Relaxed structures from a DFT study of the gas-phase reaction Mo(cyclo[CH2CHCHCHCHCHCH])(CO)2 + B(OH)(OSiH3)2 → MoH(cyclo[CH2CHCHCHCHCHCH])(OB(OSiH3)2)(CO)2; second reactant: a molecular model of boron's hydroxyl, surface modeled: silica

They can include metastable forms and fragments. Learned potentials proposed many of the starting structures.

A free molecule (1 B, 9 C, 15 H, 1 Mo, 5 O and 2 Si atoms, singlet), relaxed in ωB97X-D3(BJ):
33
pbc="F F F"
Mo -1.273 -0.343 0.491
C -3.01 1.043 0.009
H -3.746 1.413 0.726
C -3.294 -0.244 -0.539
H -4.215 -0.707 -0.182
C -2.499 -1.042 -1.417
H -2.842 -2.075 -1.526
C -1.232 -0.743 -1.867
H -0.657 -1.575 -2.28
C -0.671 0.644 -2.106
H -1.197 1.137 -2.943
H 0.379 0.532 -2.405
C -0.712 1.51 -0.863
H 0.177 2.108 -0.652
C -1.849 1.853 -0.155
H -1.775 2.692 0.543
C -0.697 0.379 2.295
O -0.448 0.755 3.342
C -1.256 -2.263 1.152
O -1.253 -3.329 1.552
H -2.418 -0.579 1.703
O 0.748 -0.8 0.193
B 1.848 -0.116 0.486
O 3.098 -0.605 0.1
Si 3.208 -2.028 -0.733
H 4.652 -2.25 -1.001
H 2.681 -3.173 0.051
H 2.491 -1.95 -2.034
O 1.849 1.1 1.162
Si 3.188 1.952 1.614
H 3.976 2.384 0.431
H 2.695 3.157 2.328
H 4.053 1.164 2.527

The reactants' complex (1 B, 9 C, 15 H, 1 Mo, 5 O and 2 Si atoms, singlet), relaxed in ωB97X-D3(BJ):
33
pbc="F F F"
Mo 0.462 0.756 -0.219
C -0.824 2.61 0.069
H -1.896 2.661 0.276
C -0.459 2.556 -1.303
H -1.294 2.527 -2.007
C 0.842 2.373 -1.871
H 0.833 2.09 -2.928
C 2.049 2.247 -1.198
H 2.9 1.918 -1.799
C 2.351 2.912 0.13
H 3.383 2.669 0.418
H 2.292 4.013 0.045
C 1.42 2.396 1.21
H 1.87 2.137 2.171
C 0.04 2.535 1.213
H -0.48 2.349 2.157
C 0.129 -0.52 -1.69
O -0.076 -1.265 -2.544
C 1.924 -0.503 0.372
O 2.754 -1.204 0.729
O -0.418 -2.389 2.36
H 0.004 -3.096 2.858
B -1.033 -2.868 1.228
O -0.996 -4.213 0.946
Si -1.63 -4.908 -0.42
H -1.33 -6.358 -0.325
H -3.1 -4.712 -0.478
H -0.996 -4.346 -1.638
O -1.681 -2.022 0.383
Si -1.708 -0.36 0.248
H -2.592 -0.139 -0.935
H -2.504 0.19 1.388
H -0.233 -0.037 1.155
